Relaxed structures: P63/mmc MoSe2(0001) on Pm-3m RbAu(110)

10 cells of MoSe2(0001) on 4 of RbAu(110), with [1-100] along [1-10]; the film is strained by −0.2% and −2.2% in the plane and +0.9% along its normal. The learned potential PET-MAD placed the film on the substrate, for up to three pairs of terminations. DFT then relaxed up to 6 Å on each side of the interface, with the rest of the substrate held and the rest of the film rigid, and the same atoms of each slab alone.

The interface (32 Au, 40 Mo, 32 Rb and 80 Se atoms), relaxed in r2SCAN+rVV10:
184
Lattice="0 5.7226 0 -16.186 0 0 0 0 60.48" pbc="T T F"
Rb -12.143 2.87 7.122
Rb -8.096 2.87 7.122
Rb -4.05 2.87 7.122
Rb -0.003 2.87 7.122
Au -14.17 0.012 7.303
Au -10.124 0.012 7.303
Au -6.077 0.012 7.303
Au -2.031 0.012 7.303
Au -14.165 2.867 9.974
Au -10.118 2.867 9.974
Au -6.072 2.867 9.974
Au -2.025 2.867 9.974
Rb -12.143 0.004 10.054
Rb -8.096 0.004 10.054
Rb -4.05 0.004 10.054
Rb -0.003 0.004 10.054
Au -14.163 0 12.859
Au -10.116 0 12.859
Au -6.07 0 12.859
Au -2.023 0 12.859
Rb -12.139 2.861 12.859
Rb -8.093 2.861 12.859
Rb -4.046 2.861 12.859
Rb 0 2.861 12.859
Rb -12.139 0 15.72
Rb -8.093 0 15.72
Rb -4.046 0 15.72
Rb 0 0 15.72
Au -14.163 2.861 15.72
Au -10.116 2.861 15.72
Au -6.07 2.861 15.72
Au -2.023 2.861 15.72
Au -14.163 0 18.581
Au -10.116 0 18.581
Au -6.07 0 18.581
Au -2.023 0 18.581
Rb -12.139 2.861 18.581
Rb -8.093 2.861 18.581
Rb -4.046 2.861 18.581
Rb 0 2.861 18.581
Rb -12.139 0 21.443
Rb -8.093 0 21.443
Rb -4.046 0 21.443
Rb 0 0 21.443
Au -14.163 2.861 21.443
Au -10.116 2.861 21.443
Au -6.07 2.861 21.443
Au -2.023 2.861 21.443
Rb -12.137 2.841 24.294
Rb -8.091 2.818 24.299
Rb -4.045 2.836 24.299
Rb 0.001 2.857 24.292
Au -14.167 5.704 24.275
Au -10.116 5.686 24.278
Au -6.067 5.684 24.279
Au -2.016 5.702 24.277
Rb -12.153 0.007 27.071
Rb -16.178 0.089 27.086
Rb -8.093 5.63 27.074
Rb -4.03 5.718 27.071
Au -10.112 2.796 27.181
Au -6.075 2.787 27.187
Au -14.163 2.927 27.158
Au -2.011 2.921 27.161
Se -14.524 1.378 30.141
Se -1.587 1.379 30.143
Se -16.148 4.231 30.147
Se -12.912 4.244 30.149
Se -3.198 4.246 30.15
Se -9.676 4.268 30.148
Se -6.435 4.27 30.148
Se -11.284 1.397 30.159
Se -8.055 1.408 30.168
Se -4.825 1.399 30.161
Mo -16.148 0.42 31.825
Mo -12.912 0.426 31.831
Mo -9.675 0.438 31.839
Mo -6.436 0.439 31.84
Mo -3.198 0.427 31.833
Mo -14.527 3.277 31.812
Mo -11.287 3.298 31.819
Mo -8.055 3.313 31.82
Mo -4.823 3.3 31.82
Mo -1.583 3.278 31.813
Se -14.533 1.384 33.493
Se -11.297 1.399 33.498
Se -8.056 1.411 33.5
Se -4.813 1.401 33.499
Se -1.577 1.385 33.493
Se -16.148 4.239 33.485
Se -12.915 4.246 33.491
Se -3.195 4.247 33.492
Se -9.676 4.259 33.499
Se -6.435 4.26 33.5
Se -16.149 0.411 36.751
Se -12.912 0.411 36.751
Se -9.675 0.411 36.751
Se -6.438 0.411 36.751
Se -3.201 0.411 36.751
Se -14.531 3.272 36.751
Se -11.294 3.272 36.751
Se -8.056 3.272 36.751
Se -4.819 3.272 36.751
Se -1.582 3.272 36.751
Mo -14.531 1.373 38.424
Mo -11.294 1.373 38.424
Mo -8.056 1.373 38.424
Mo -4.819 1.373 38.424
Mo -1.582 1.373 38.424
Mo -16.149 4.234 38.424
Mo -12.912 4.234 38.424
Mo -9.675 4.234 38.424
Mo -6.438 4.234 38.424
Mo -3.201 4.234 38.424
Se -16.149 0.411 40.097
Se -12.912 0.411 40.097
Se -9.675 0.411 40.097
Se -6.438 0.411 40.097
Se -3.2 0.411 40.097
Se -14.531 3.272 40.097
Se -11.293 3.272 40.097
Se -8.056 3.272 40.097
Se -4.819 3.272 40.097
Se -1.582 3.272 40.097
Se -14.531 1.37 43.374
Se -11.293 1.37 43.374
Se -8.056 1.37 43.374
Se -4.819 1.37 43.374
Se -1.582 1.37 43.374
Se -16.149 4.232 43.374
Se -12.912 4.232 43.374
Se -9.675 4.232 43.374
Se -6.438 4.232 43.374
Se -3.2 4.232 43.374
Mo -16.149 0.409 45.046
Mo -12.912 0.409 45.046
Mo -9.675 0.409 45.046
Mo -6.438 0.409 45.046
Mo -3.201 0.409 45.046
Mo -14.531 3.27 45.046
Mo -11.294 3.27 45.046
Mo -8.056 3.27 45.046
Mo -4.819 3.27 45.046
Mo -1.582 3.27 45.046
Se -14.53 1.371 46.719
Se -11.293 1.371 46.719
Se -8.056 1.371 46.719
Se -4.819 1.371 46.719
Se -1.582 1.371 46.719
Se -16.149 4.232 46.719
Se -12.912 4.232 46.719
Se -9.675 4.232 46.719
Se -6.438 4.232 46.719
Se -3.2 4.232 46.719
Se -16.147 0.403 50.003
Se -12.91 0.403 50.003
Se -9.673 0.403 50.003
Se -6.436 0.403 50.003
Se -3.199 0.403 50.003
Se -14.529 3.265 50.003
Se -11.291 3.265 50.003
Se -8.054 3.265 50.003
Se -4.817 3.265 50.003
Se -1.58 3.265 50.003
Mo -14.528 1.365 51.665
Mo -11.291 1.365 51.665
Mo -8.054 1.365 51.665
Mo -4.817 1.365 51.665
Mo -1.58 1.365 51.665
Mo -16.147 4.227 51.665
Mo -12.91 4.227 51.665
Mo -9.673 4.227 51.665
Mo -6.435 4.227 51.665
Mo -3.198 4.227 51.665
Se -16.145 0.405 53.333
Se -12.908 0.405 53.333
Se -9.671 0.405 53.333
Se -6.433 0.405 53.333
Se -3.196 0.405 53.333
Se -14.526 3.266 53.333
Se -11.289 3.266 53.333
Se -8.052 3.266 53.333
Se -4.815 3.266 53.333
Se -1.578 3.266 53.333

The strained slab of P63/mmc MoSe2(0001) alone (40 Mo and 80 Se atoms), relaxed in r2SCAN+rVV10:
120
Lattice="0 5.7226 0 -16.186 0 0 0 0 38.4" pbc="T T F"
Se -14.528 1.397 7.609
Se -11.291 1.397 7.609
Se -8.054 1.397 7.609
Se -4.817 1.397 7.609
Se -1.58 1.397 7.609
Se -16.147 4.258 7.609
Se -12.91 4.258 7.609
Se -9.673 4.258 7.609
Se -6.436 4.259 7.609
Se -3.198 4.259 7.609
Mo -16.147 0.437 9.278
Mo -12.91 0.436 9.278
Mo -9.673 0.436 9.278
Mo -6.436 0.437 9.278
Mo -3.198 0.437 9.278
Mo -14.528 3.298 9.278
Mo -11.291 3.298 9.278
Mo -8.054 3.298 9.278
Mo -4.817 3.298 9.278
Mo -1.579 3.298 9.278
Se -14.528 1.397 10.948
Se -11.291 1.397 10.948
Se -8.054 1.397 10.948
Se -4.817 1.397 10.948
Se -1.579 1.397 10.948
Se -16.147 4.258 10.948
Se -12.909 4.258 10.948
Se -9.673 4.258 10.948
Se -6.436 4.258 10.948
Se -3.198 4.258 10.948
Se -16.149 0.423 14.22
Se -12.912 0.423 14.22
Se -9.675 0.423 14.22
Se -6.438 0.423 14.22
Se -3.201 0.423 14.22
Se -14.531 3.284 14.22
Se -11.294 3.284 14.22
Se -8.056 3.284 14.22
Se -4.819 3.284 14.22
Se -1.582 3.284 14.22
Mo -14.531 1.385 15.892
Mo -11.294 1.385 15.892
Mo -8.056 1.385 15.892
Mo -4.819 1.385 15.892
Mo -1.582 1.385 15.892
Mo -16.149 4.246 15.892
Mo -12.912 4.246 15.892
Mo -9.675 4.246 15.892
Mo -6.438 4.246 15.892
Mo -3.201 4.246 15.892
Se -16.149 0.423 17.565
Se -12.912 0.423 17.565
Se -9.675 0.423 17.565
Se -6.438 0.423 17.565
Se -3.2 0.423 17.565
Se -14.531 3.284 17.565
Se -11.293 3.284 17.565
Se -8.056 3.284 17.565
Se -4.819 3.284 17.565
Se -1.582 3.284 17.565
Se -14.531 1.382 20.842
Se -11.293 1.382 20.842
Se -8.056 1.382 20.842
Se -4.819 1.382 20.842
Se -1.582 1.382 20.842
Se -16.149 4.244 20.842
Se -12.912 4.244 20.842
Se -9.675 4.244 20.842
Se -6.438 4.244 20.842
Se -3.2 4.244 20.842
Mo -16.149 0.421 22.515
Mo -12.912 0.421 22.515
Mo -9.675 0.421 22.515
Mo -6.438 0.421 22.515
Mo -3.201 0.421 22.515
Mo -14.531 3.282 22.515
Mo -11.294 3.282 22.515
Mo -8.056 3.282 22.515
Mo -4.819 3.282 22.515
Mo -1.582 3.282 22.515
Se -14.53 1.383 24.187
Se -11.293 1.383 24.187
Se -8.056 1.383 24.187
Se -4.819 1.383 24.187
Se -1.582 1.383 24.187
Se -16.149 4.244 24.187
Se -12.912 4.244 24.187
Se -9.675 4.244 24.187
Se -6.438 4.244 24.187
Se -3.2 4.244 24.187
Se -16.147 0.415 27.471
Se -12.91 0.415 27.471
Se -9.673 0.415 27.471
Se -6.436 0.415 27.471
Se -3.199 0.415 27.471
Se -14.529 3.277 27.471
Se -11.291 3.277 27.471
Se -8.054 3.277 27.471
Se -4.817 3.277 27.471
Se -1.58 3.277 27.471
Mo -14.528 1.377 29.133
Mo -11.291 1.377 29.133
Mo -8.054 1.377 29.133
Mo -4.817 1.377 29.133
Mo -1.58 1.377 29.133
Mo -16.147 4.239 29.133
Mo -12.91 4.239 29.133
Mo -9.673 4.239 29.133
Mo -6.435 4.239 29.133
Mo -3.198 4.239 29.133
Se -16.145 0.417 30.801
Se -12.908 0.417 30.801
Se -9.671 0.417 30.801
Se -6.433 0.417 30.801
Se -3.196 0.417 30.801
Se -14.526 3.278 30.801
Se -11.289 3.278 30.801
Se -8.052 3.278 30.801
Se -4.815 3.278 30.801
Se -1.578 3.278 30.801
